Relaxed surfaces of Bi2Ga4O9 (Pbam)

Miller indices refer to the conventional cell with roughly a = 7.9 Å, b = 8.3 Å, c = 5.9 Å. A slab's termination, or an adsorbate's site, needn't be the most stable one. Unless it was free, the lattice is the bulk crystal's, which may come from another functional.

A (010) slab (8 Bi, 16 Ga and 36 O atoms), relaxed in r2SCAN with the first 34 atoms held:
60
Lattice="5.9055 0 0 0 7.9642 0 0 0 32.4083" pbc="T T F"
O 1.437 6.928 11.692
O 4.469 6.928 11.692
O 1.437 2.946 12.405
O 4.469 2.946 12.405
Bi 0 1.393 12.71
Ga 2.953 6.776 12.769
O 2.953 5.034 13.356
O 0 5.156 13.557
O 2.953 0 14.126
Ga 1.525 3.982 14.126
Ga 4.381 3.982 14.126
O 0 2.808 14.695
O 2.953 2.93 14.896
Ga 2.953 1.189 15.483
Bi 0 6.572 15.542
O 1.437 5.018 15.848
O 4.469 5.018 15.848
O 1.437 1.036 16.561
O 4.469 1.036 16.561
Bi 0 2.59 16.866
Ga 2.953 5.171 16.925
O 2.953 6.912 17.512
O 0 6.791 17.713
Ga 1.525 0 18.282
Ga 4.381 0 18.282
O 2.953 3.982 18.282
O 0 1.174 18.851
O 2.953 1.052 19.052
Ga 2.953 2.794 19.639
Bi 0 5.375 19.698
O 1.437 6.928 20.003
O 4.469 6.928 20.003
O 1.437 2.946 20.717
O 4.469 2.946 20.717
Bi 0 6.053 7.307
O 1.454 4.793 7.875
O 4.452 4.793 7.875
Ga 2.953 5.235 8.788
O 2.953 7.134 9.117
O 0 7.015 9.24
Ga 1.506 0.026 10.075
Ga 4.399 0.026 10.075
O 2.953 4.492 10.449
O 0 1.174 10.536
O 2.953 1.236 10.531
Ga 2.953 2.92 11.305
Bi 0 5.295 11.383
Bi 0 1.313 21.026
Ga 2.953 6.902 21.104
O 0 5.156 21.872
O 2.953 5.218 21.877
O 2.953 0.51 21.959
Ga 1.506 4.008 22.333
Ga 4.399 4.008 22.333
O 0 3.033 23.168
O 2.953 3.151 23.292
Ga 2.953 1.253 23.62
O 1.454 0.81 24.533
O 4.452 0.81 24.533
Bi 0 2.071 25.101

A (201) slab (16 Bi, 32 Ga and 72 O atoms), relaxed in r2SCAN with the first 44 atoms held:
120
Lattice="8.3119 0 0 0 14.2453 0 0 0 27.7777" pbc="T T F"
O 3.587 2.014 11.56
O 0.569 9.137 11.56
Bi 1.416 1.892 11.742
Bi 2.74 9.014 11.742
O 5.877 3.282 12.25
O 0 5.118 12.238
O 2.435 6.954 12.226
O 6.59 10.405 12.25
O 4.156 12.241 12.238
O 1.721 14.077 12.226
Bi 5.572 1.222 12.734
Bi 6.896 8.345 12.734
O 7.743 1.1 12.916
O 4.725 8.223 12.916
Ga 4.156 6.302 13.036
Ga 0 13.425 13.036
O 3.386 4.53 13.11
O 0.77 11.653 13.11
Ga 6.955 4.454 13.223
Ga 5.513 11.576 13.223
O 1.721 2.214 13.833
O 2.435 9.337 13.833
O 5.877 5.796 13.944
O 6.59 12.918 13.944
Ga 2.799 3.556 14.554
Ga 1.357 10.679 14.554
Ga 0 1.708 14.741
O 7.542 3.48 14.667
Ga 4.156 8.831 14.741
O 4.926 10.603 14.667
O 3.587 6.91 14.862
O 0.569 14.033 14.862
Bi 1.416 6.788 15.043
Bi 2.74 13.911 15.043
O 4.156 2.892 15.54
O 1.721 4.728 15.528
O 0 10.015 15.54
O 2.435 11.851 15.528
O 6.59 1.056 15.551
O 5.877 8.179 15.551
Bi 5.572 6.119 16.036
Bi 6.896 13.241 16.036
O 7.743 5.996 16.217
O 4.725 13.119 16.217
O 1.853 6.198 7.528
O 2.302 13.321 7.528
O 4.879 0.625 8.08
O 7.589 7.748 8.08
Bi 2.451 4.034 8.254
O 0.321 4.173 8.269
Ga 0.001 6.092 8.271
Bi 1.705 11.157 8.254
O 3.835 11.296 8.269
Ga 4.155 13.214 8.271
Ga 1.681 0.307 8.694
Ga 2.475 7.429 8.694
O 2.408 1.961 8.99
O 1.748 9.084 8.99
O 6.634 5.433 9.153
O 5.834 12.555 9.153
O 0.002 0.499 9.272
O 4.154 7.622 9.272
Ga 4.238 1.437 9.623
O 4.848 3.291 9.57
Ga 8.23 8.56 9.623
O 7.62 10.414 9.57
Bi 6.983 3.465 9.76
Bi 5.485 10.587 9.76
O 0.958 6.78 9.895
O 3.198 13.903 9.895
Ga 5.527 6.672 9.955
Ga 6.941 13.795 9.955
O 2.453 4.432 10.417
O 1.703 11.555 10.417
O 5.841 0.862 10.685
O 6.627 7.984 10.685
Ga 1.426 5.714 11.315
Ga 2.73 12.836 11.315
Ga 4.12 3.914 11.376
O 4.909 5.67 11.379
Ga 0.036 11.036 11.376
O 7.558 12.792 11.379
O 0.753 2.34 16.398
Ga 8.276 4.097 16.402
O 3.403 9.463 16.398
Ga 4.192 11.219 16.402
Ga 5.582 2.296 16.463
Ga 6.886 9.419 16.463
O 2.471 0.026 17.093
O 1.685 7.149 17.093
O 6.609 3.578 17.36
O 5.859 10.7 17.36
Ga 1.371 1.338 17.823
Ga 2.785 8.46 17.823
O 5.114 1.23 17.883
O 7.354 8.353 17.883
Bi 2.827 4.546 18.018
Bi 1.329 11.668 18.018
O 0.692 4.719 18.208
Ga 0.082 6.573 18.155
O 3.464 11.841 18.208
Ga 4.074 13.695 18.155
O 8.31 0.388 18.505
O 4.158 7.511 18.505
O 2.478 2.577 18.624
O 1.678 9.7 18.624
O 6.564 6.049 18.787
O 5.904 13.172 18.787
Ga 6.631 0.581 19.083
Ga 5.837 7.703 19.083
Ga 4.157 1.918 19.506
O 4.477 3.837 19.509
Bi 6.607 3.976 19.524
Ga 8.311 9.041 19.506
O 7.991 10.96 19.509
Bi 5.861 11.099 19.524
O 3.433 0.263 19.698
O 0.723 7.385 19.698
O 6.009 1.812 20.25
O 6.458 8.935 20.25

A (021) slab (16 Bi, 32 Ga and 72 O atoms), relaxed in r2SCAN with the first 48 atoms held:
120
Lattice="7.9642 0 0 0 14.4426 0 0 0 27.124" pbc="T T F"
Ga 0 3.537 11.041
Ga 3.982 10.758 11.041
O 6.912 1.926 11.233
O 5.034 9.147 11.233
O 1.036 0.139 11.327
Bi 5.375 5.598 11.321
O 2.946 7.36 11.327
Bi 6.572 12.82 11.321
O 3.982 2.369 11.863
O 0 9.59 11.863
O 6.928 4.599 12.398
Bi 1.393 6.361 12.404
O 5.018 11.82 12.398
Bi 2.59 13.582 12.404
O 1.052 2.812 12.492
O 2.93 10.033 12.492
Ga 0 1.201 12.684
Ga 3.982 8.422 12.684
Ga 2.794 3.15 12.972
O 2.946 5.01 12.981
Ga 1.189 10.371 12.972
O 1.036 12.231 12.981
O 5.156 6.848 13.097
O 6.791 14.069 13.097
O 1.174 0.282 14.027
O 2.808 7.503 14.027
O 6.928 2.12 14.143
O 5.018 9.341 14.143
Ga 6.776 3.98 14.152
Ga 5.171 11.201 14.152
Ga 3.982 5.928 14.44
Ga 0 13.15 14.44
O 5.034 4.318 14.632
O 6.912 11.539 14.632
Bi 5.375 0.769 14.72
O 2.946 2.53 14.726
Bi 6.572 7.99 14.72
O 1.036 9.752 14.726
O 0 4.761 15.261
O 3.982 11.982 15.261
Bi 1.393 1.531 15.803
O 5.018 6.991 15.797
Bi 2.59 8.752 15.803
O 6.928 14.212 15.797
O 2.93 5.204 15.891
O 1.052 12.425 15.891
Ga 3.982 3.593 16.083
Ga 0 10.814 16.083
O 2.75 2.438 7.125
O 1.232 9.659 7.125
O 5.307 4.71 7.151
O 6.639 11.931 7.151
O 7.056 7.01 7.63
O 4.89 14.231 7.63
Ga 5.389 6.383 7.72
Ga 6.557 13.605 7.72
Bi 6.76 3.369 7.848
O 0.658 4.789 7.821
Bi 5.187 10.591 7.848
O 3.324 12.01 7.821
Ga 3.873 1.293 7.93
Ga 0.109 8.514 7.93
Bi 2.446 3.943 8.55
O 4.083 7.149 8.57
Bi 1.536 11.164 8.55
O 7.863 14.37 8.57
O 5.003 2.326 9.015
O 6.943 9.547 9.015
O 2.806 0.297 9.092
O 1.176 7.518 9.092
Ga 0.092 5.977 9.263
Ga 3.89 13.199 9.263
O 0.995 2.621 9.539
O 2.987 9.842 9.539
Ga 1.112 0.785 9.6
Ga 2.87 8.006 9.6
O 6.757 4.467 9.66
O 5.19 11.689 9.66
O 1.155 5.098 10.646
O 6.886 6.966 10.597
O 2.827 12.32 10.646
O 5.06 14.187 10.597
Ga 5.174 1.627 10.735
Ga 6.772 8.848 10.735
Ga 1.192 5.502 16.389
Ga 2.79 12.724 16.389
O 2.904 0.164 16.527
O 5.137 2.031 16.478
O 1.078 7.385 16.527
O 6.81 9.252 16.478
O 2.775 2.662 17.464
Ga 5.094 6.345 17.524
O 1.207 9.883 17.464
Ga 6.852 13.566 17.524
O 4.977 4.509 17.585
O 6.969 11.73 17.585
Ga 4.074 1.152 17.861
Ga 7.872 8.374 17.861
O 6.788 6.833 18.033
O 5.159 14.054 18.033
O 1.021 4.804 18.109
O 2.961 12.025 18.109
Bi 6.429 3.187 18.574
O 3.881 7.202 18.554
Bi 5.518 10.408 18.574
O 0.101 14.423 18.554
Ga 7.855 5.837 19.194
Ga 4.091 13.058 19.194
O 4.64 2.341 19.303
Bi 2.778 3.76 19.276
O 7.306 9.562 19.303
Bi 1.205 10.981 19.276
Ga 1.407 0.746 19.404
Ga 2.575 7.967 19.404
O 3.074 0.12 19.494
O 0.908 7.341 19.494
O 1.325 2.42 19.973
O 6.733 4.691 19.999
O 2.657 9.641 19.973
O 5.214 11.913 19.999
